Relaxed surfaces of MnWO4 (P2/c)

Miller indices refer to the conventional cell with roughly a = 4.8 Å, b = 5.8 Å, c = 5.0 Å, beta = 91.1°. A slab's termination, or an adsorbate's site, needn't be the most stable one. Unless it was free, the lattice is the bulk crystal's, which may come from another functional.

A (010) slab with OH added as an adsorbate (1 H, 8 Mn, 33 O and 8 W atoms, net moment 1 μB), relaxed in r2SCAN with the first 16 atoms held:
50
Lattice="4.9819 0 0 0.1728 9.5526 0 0 0 24.7967" pbc="T T F"
O 2.871 1.142 6.113
O 4.676 3.643 6.113
O 2.957 5.918 6.113
O 4.762 8.419 6.113
Mn 1.283 2.392 6.585
Mn 1.369 7.169 6.585
W 3.73 0.004 7.181
W 3.817 4.78 7.181
O 0.267 1.048 7.684
O 2.298 3.737 7.683
O 0.354 5.824 7.684
O 2.384 8.513 7.683
O 2.778 1.021 8.864
O 4.769 3.763 8.865
O 2.865 5.797 8.865
O 4.855 8.539 8.865
W 1.236 0.012 9.324
W 1.329 4.772 9.323
Mn 3.774 2.395 10.115
Mn 3.861 7.167 10.079
O 2.04 3.566 10.444
O 0.61 5.992 10.425
O 2.131 8.349 10.431
O 0.52 1.209 10.451
O 3.117 5.989 11.823
O 3.002 1.199 11.882
O 4.532 3.555 11.876
O 4.602 8.34 11.878
Mn 1.378 7.169 12.146
Mn 1.278 2.394 12.242
W 3.849 4.818 12.968
W 3.854 9.522 12.995
O 2.297 3.785 13.438
O 0.429 5.799 13.354
O 2.3 8.542 13.404
O 0.259 0.979 13.474
O 2.708 1.057 14.622
O 4.825 3.784 14.62
O 2.92 5.869 14.573
O 4.781 8.468 14.697
W 1.191 0.004 15.106
W 1.388 4.835 15.072
Mn 3.769 2.434 15.681
Mn 3.876 7.19 15.942
O 0.532 6.067 16.053
O 2.313 8.415 16.107
O 0.356 1.121 16.201
O 2.188 3.693 16.167
O 3.336 6.367 17.434
H 2.418 6.586 17.643

A (010) slab with OH added as an adsorbate (1 H, 8 Mn, 33 O and 8 W atoms, net moment 1 μB), relaxed in r2SCAN with the first 16 atoms held:
50
Lattice="4.9819 0 0 0.1728 9.5526 0 0 0 24.7967" pbc="T T F"
O 2.871 1.142 6.113
O 4.676 3.643 6.113
O 2.957 5.918 6.113
O 4.762 8.419 6.113
Mn 1.283 2.392 6.585
Mn 1.369 7.169 6.585
W 3.73 0.004 7.181
W 3.817 4.78 7.181
O 0.267 1.048 7.684
O 2.298 3.737 7.683
O 0.354 5.824 7.684
O 2.384 8.513 7.683
O 2.778 1.021 8.864
O 4.769 3.763 8.865
O 2.865 5.797 8.865
O 4.855 8.539 8.865
W 1.236 0.012 9.324
W 1.329 4.773 9.324
Mn 3.774 2.395 10.112
Mn 3.861 7.167 10.073
O 2.039 3.568 10.446
O 0.611 5.993 10.426
O 2.13 8.35 10.433
O 0.521 1.209 10.451
O 3.118 5.996 11.819
O 3.004 1.204 11.882
O 4.53 3.559 11.872
O 4.604 8.345 11.875
Mn 1.278 2.4 12.245
Mn 1.379 7.173 12.151
W 3.848 4.823 12.964
W 3.857 9.526 12.993
O 2.296 3.793 13.436
O 0.429 5.805 13.354
O 2.304 8.545 13.407
O 0.261 0.982 13.475
O 2.709 1.066 14.618
O 4.825 3.789 14.613
O 2.92 5.872 14.568
O 4.789 8.473 14.693
W 1.195 0.012 15.105
W 1.386 4.843 15.07
Mn 3.77 2.442 15.678
Mn 3.875 7.194 15.937
O 0.523 6.071 16.047
O 2.32 8.424 16.107
O 0.36 1.128 16.202
O 2.184 3.696 16.162
O 3.328 6.381 17.432
H 2.436 6.665 17.668

A (010) slab with O added as an adsorbate (8 Mn, 33 O and 8 W atoms), relaxed in r2SCAN with the first 16 atoms held:
49
Lattice="4.9819 0 0 0.1728 9.5526 0 0 0 24.7967" pbc="T T F"
O 2.871 1.142 6.113
O 4.676 3.643 6.113
O 2.957 5.918 6.113
O 4.762 8.419 6.113
Mn 1.283 2.392 6.585
Mn 1.369 7.169 6.585
W 3.73 0.004 7.181
W 3.817 4.78 7.181
O 0.267 1.048 7.684
O 2.298 3.737 7.683
O 0.354 5.824 7.684
O 2.384 8.513 7.683
O 2.778 1.021 8.864
O 4.769 3.763 8.865
O 2.865 5.797 8.865
O 4.855 8.539 8.865
W 1.241 0 9.325
W 1.326 4.778 9.325
Mn 3.778 2.386 10.092
Mn 3.855 7.166 10.097
O 0.531 1.214 10.44
O 2.051 3.572 10.436
O 0.608 5.985 10.443
O 2.124 8.346 10.446
O 3.039 1.214 11.841
O 4.548 3.587 11.848
O 4.599 8.328 11.84
O 3.09 5.987 11.878
Mn 1.296 2.382 12.193
Mn 1.348 7.155 12.214
W 3.818 4.769 12.976
W 3.896 9.538 12.97
O 0.338 0.973 13.424
O 2.275 3.758 13.417
O 0.35 5.807 13.48
O 2.365 8.504 13.468
O 2.777 1.077 14.531
O 4.829 8.532 14.531
O 4.798 3.676 14.566
O 2.827 5.795 14.669
W 1.231 0.02 15.069
W 1.328 4.708 15.128
Mn 3.757 2.372 15.689
Mn 3.997 7.106 15.656
O 0.409 1.2 16.088
O 2.19 3.565 16.183
O 0.412 5.733 16.247
O 1.474 8.102 16.323
O 2.762 8.793 16.344

A (010) slab with O added as an adsorbate (8 Mn, 33 O and 8 W atoms, net moment 2 μB), relaxed in r2SCAN with the first 16 atoms held:
49
Lattice="4.9819 0 0 0.1728 9.5526 0 0 0 24.7967" pbc="T T F"
O 2.871 1.142 6.113
O 4.676 3.643 6.113
O 2.957 5.918 6.113
O 4.762 8.419 6.113
Mn 1.283 2.392 6.585
Mn 1.369 7.169 6.585
W 3.73 0.004 7.181
W 3.817 4.78 7.181
O 0.267 1.048 7.684
O 2.298 3.737 7.683
O 0.354 5.824 7.684
O 2.384 8.513 7.683
O 2.778 1.021 8.864
O 4.769 3.763 8.865
O 2.865 5.797 8.865
O 4.855 8.539 8.865
W 1.235 0.015 9.323
W 1.33 4.769 9.323
Mn 3.773 2.392 10.119
Mn 3.86 7.169 10.069
O 0.611 5.991 10.425
O 2.127 8.345 10.425
O 0.521 1.211 10.451
O 2.044 3.573 10.451
O 2.996 1.214 11.877
O 4.55 3.57 11.877
O 3.131 5.995 11.855
O 4.588 8.341 11.856
Mn 1.369 7.168 12.127
Mn 1.283 2.391 12.265
W 3.89 4.826 12.981
W 3.829 9.51 12.983
O 0.469 5.793 13.359
O 2.267 8.543 13.36
O 0.232 0.976 13.462
O 2.332 3.809 13.462
O 2.68 1.042 14.612
O 4.865 3.743 14.613
O 2.991 5.881 14.664
O 4.727 8.457 14.666
W 1.41 4.795 15.083
W 1.325 9.542 15.084
Mn 3.772 2.392 15.683
Mn 3.856 7.165 15.944
O 0.513 5.999 16.017
O 2.225 8.341 16.018
O 0.338 1.099 16.204
O 2.225 3.687 16.204
O 3.844 7.148 17.53

A (010) slab with O2H added as an adsorbate (1 H, 8 Mn, 34 O and 8 W atoms, net moment 1 μB), relaxed in r2SCAN with the first 16 atoms held:
51
Lattice="4.9819 0 0 0.1728 9.5526 0 0 0 24.7967" pbc="T T F"
O 2.871 1.142 6.113
O 4.676 3.643 6.113
O 2.957 5.918 6.113
O 4.762 8.419 6.113
Mn 1.283 2.392 6.585
Mn 1.369 7.169 6.585
W 3.73 0.004 7.181
W 3.817 4.78 7.181
O 0.267 1.048 7.684
O 2.298 3.737 7.683
O 0.354 5.824 7.684
O 2.384 8.513 7.683
O 2.778 1.021 8.864
O 4.769 3.763 8.865
O 2.865 5.797 8.865
O 4.855 8.539 8.865
W 1.322 4.789 9.324
W 1.413 9.551 9.324
Mn 3.77 2.394 10.081
Mn 3.857 7.169 10.115
O 0.52 1.214 10.431
O 2.04 3.572 10.429
O 0.608 5.994 10.443
O 2.13 8.353 10.449
O 4.515 3.574 11.834
O 3.027 1.227 11.876
O 3.096 6.005 11.879
O 4.627 8.366 11.875
Mn 1.276 2.397 12.155
Mn 1.371 7.177 12.236
W 3.772 0.039 12.992
W 3.783 4.748 12.973
O 0.343 1.027 13.403
O 2.223 3.769 13.377
O 0.354 5.783 13.434
O 2.389 8.581 13.465
O 4.708 3.718 14.594
O 2.805 5.8 14.623
O 4.918 8.513 14.61
O 2.833 1.098 14.688
W 1.283 0.017 15.104
W 1.261 4.764 15.075
Mn 3.852 7.165 15.685
Mn 3.771 2.392 15.946
O 0.333 1.147 16.109
O 2.104 3.549 16.098
O 0.454 5.906 16.163
O 2.286 8.447 16.2
O 4.251 3.31 17.481
H 1.102 3.239 17.814
O 0.325 2.837 18.253

A (010) slab with O2H added as an adsorbate (1 H, 8 Mn, 34 O and 8 W atoms, net moment 1 μB), relaxed in r2SCAN with the first 16 atoms held:
51
Lattice="4.9819 0 0 0.1728 9.5526 0 0 0 24.7967" pbc="T T F"
O 2.871 1.142 6.113
O 4.676 3.643 6.113
O 2.957 5.918 6.113
O 4.762 8.419 6.113
Mn 1.283 2.392 6.585
Mn 1.369 7.169 6.585
W 3.73 0.004 7.181
W 3.817 4.78 7.181
O 0.267 1.048 7.684
O 2.298 3.737 7.683
O 0.354 5.824 7.684
O 2.384 8.513 7.683
O 2.778 1.021 8.864
O 4.769 3.763 8.865
O 2.865 5.797 8.865
O 4.855 8.539 8.865
W 1.322 4.788 9.324
W 1.416 9.547 9.324
Mn 3.772 2.392 10.073
Mn 3.86 7.166 10.11
O 0.525 1.211 10.435
O 2.038 3.566 10.427
O 0.609 5.991 10.445
O 2.135 8.352 10.449
O 4.506 3.565 11.829
O 3.043 1.219 11.883
O 3.085 6 11.86
O 4.649 8.364 11.874
Mn 1.272 2.379 12.152
Mn 1.373 7.167 12.249
W 3.794 0.033 12.995
W 3.757 4.739 12.958
O 0.365 1.019 13.429
O 2.195 3.764 13.357
O 0.319 5.775 13.433
O 2.425 8.567 13.465
O 4.664 3.701 14.592
O 2.777 5.794 14.605
O 4.945 8.497 14.616
O 2.867 1.084 14.696
W 1.238 4.756 15.071
W 1.479 9.544 15.121
Mn 3.859 7.133 15.658
Mn 3.741 2.42 15.878
O 2.051 3.535 16.057
O 0.415 1.101 16.174
O 0.424 5.879 16.18
O 2.317 8.409 16.201
O 4.335 3.258 17.386
O 3.784 2.147 18.084
H 4.563 1.564 18.157

A (010) slab with O2H added as an adsorbate (1 H, 8 Mn, 34 O and 8 W atoms, net moment 1 μB), relaxed in r2SCAN with the first 16 atoms held:
51
Lattice="4.9819 0 0 0.1728 9.5526 0 0 0 24.7967" pbc="T T F"
O 2.871 1.142 6.113
O 4.676 3.643 6.113
O 2.957 5.918 6.113
O 4.762 8.419 6.113
Mn 1.283 2.392 6.585
Mn 1.369 7.169 6.585
W 3.73 0.004 7.181
W 3.817 4.78 7.181
O 0.267 1.048 7.684
O 2.298 3.737 7.683
O 0.354 5.824 7.684
O 2.384 8.513 7.683
O 2.778 1.021 8.864
O 4.769 3.763 8.865
O 2.865 5.797 8.865
O 4.855 8.539 8.865
W 1.323 4.787 9.324
W 1.415 9.55 9.324
Mn 3.775 2.392 10.076
Mn 3.861 7.17 10.109
O 0.524 1.215 10.43
O 2.042 3.572 10.433
O 0.608 5.987 10.449
O 2.128 8.346 10.445
O 3.031 1.219 11.828
O 4.517 3.566 11.873
O 3.091 5.979 11.869
O 4.622 8.34 11.874
Mn 1.288 2.395 12.159
Mn 1.366 7.17 12.237
W 3.76 0.042 12.968
W 3.771 4.753 12.988
O 0.337 1.028 13.378
O 2.218 3.768 13.403
O 2.381 8.565 13.433
O 0.343 5.769 13.461
O 2.828 1.083 14.583
O 2.795 5.841 14.602
O 4.907 8.555 14.619
O 4.707 3.704 14.683
W 1.296 0.044 15.076
W 1.274 4.789 15.099
Mn 3.858 7.193 15.68
Mn 3.76 2.411 15.933
O 0.452 1.254 16.105
O 2.221 3.66 16.109
O 0.445 5.912 16.194
O 2.271 8.445 16.156
O 3.238 1.469 17.443
H 1.414 1.645 17.772
O 2.214 1.971 18.234

A (010) slab (8 Mn, 32 O and 8 W atoms), relaxed in r2SCAN with the first 16 atoms held:
48
Lattice="4.9819 0 0 0.1728 9.5526 0 0 0 24.7967" pbc="T T F"
O 2.871 1.142 6.113
O 4.676 3.643 6.113
O 2.957 5.918 6.113
O 4.762 8.419 6.113
Mn 1.283 2.392 6.585
Mn 1.369 7.169 6.585
W 3.73 0.004 7.181
W 3.817 4.78 7.181
O 0.267 1.048 7.684
O 2.298 3.737 7.683
O 0.354 5.824 7.684
O 2.384 8.513 7.683
O 2.778 1.021 8.864
O 4.769 3.763 8.865
O 2.865 5.797 8.865
O 4.855 8.539 8.865
W 1.239 0.004 9.325
W 1.326 4.78 9.325
Mn 3.773 2.392 10.089
Mn 3.86 7.168 10.089
O 0.522 1.213 10.44
O 2.043 3.571 10.44
O 0.609 5.989 10.44
O 2.129 8.348 10.44
O 3.014 1.213 11.855
O 4.534 3.571 11.855
O 3.1 5.988 11.854
O 4.62 8.349 11.854
Mn 1.282 2.392 12.206
Mn 1.369 7.169 12.204
W 3.73 0.004 12.969
W 3.817 4.78 12.969
O 0.287 1.022 13.43
O 2.279 3.762 13.43
O 0.375 5.797 13.429
O 2.364 8.539 13.429
O 2.757 1.048 14.611
O 4.789 3.736 14.612
O 2.844 5.826 14.61
O 4.875 8.512 14.61
W 1.239 0.005 15.114
W 1.325 4.781 15.113
Mn 3.773 2.393 15.71
Mn 3.859 7.169 15.707
O 0.379 1.141 16.182
O 2.186 3.645 16.182
O 0.466 5.918 16.182
O 2.271 8.419 16.181
